Relaxed crystal structures

Ni2PtGa3 (Cmmm), relaxed in PBE:
{"group": "Cmmm", "cell": {"a": 5.101, "b": 8.992, "c": 4.101}, "sites": [["Ni", "4e", 0.25, 0.25, 0], ["Pt", "2b", 0.5, 0, 0], ["Ga", "2a", 0, 0, 0], ["Ga", "4j", 0, 0.3182, 0.5]]}

Ni2PtGa3 (Cmmm), relaxed in r2SCAN:
{"group": "Cmmm", "cell": {"a": 5.032, "b": 8.906, "c": 4.051}, "sites": [["Ni", "4e", 0.25, 0.25, 0], ["Pt", "2b", 0.5, 0, 0], ["Ga", "2a", 0, 0, 0], ["Ga", "4j", 0, 0.3178, 0.5]]}

Ni3GaAl2 (P6/mmm), relaxed in r2SCAN:
{"group": "P6/mmm", "cell": {"a": 4.903, "c": 3.986}, "sites": [["Ni", "3f", 0.5, 0, 0], ["Ga", "1a", 0, 0, 0], ["Al", "2d", "1/3", "2/3", 0.5]]}

CoNi2Ga2Ge (Cmmm), relaxed in r2SCAN:
{"group": "Cmmm", "cell": {"a": 4.774, "b": 8.593, "c": 4.025}, "sites": [["Ni", "4e", 0.25, 0.25, 0], ["Co", "2b", 0.5, 0, 0], ["Ge", "2a", 0, 0, 0], ["Ga", "4j", 0, 0.3401, 0.5]]}
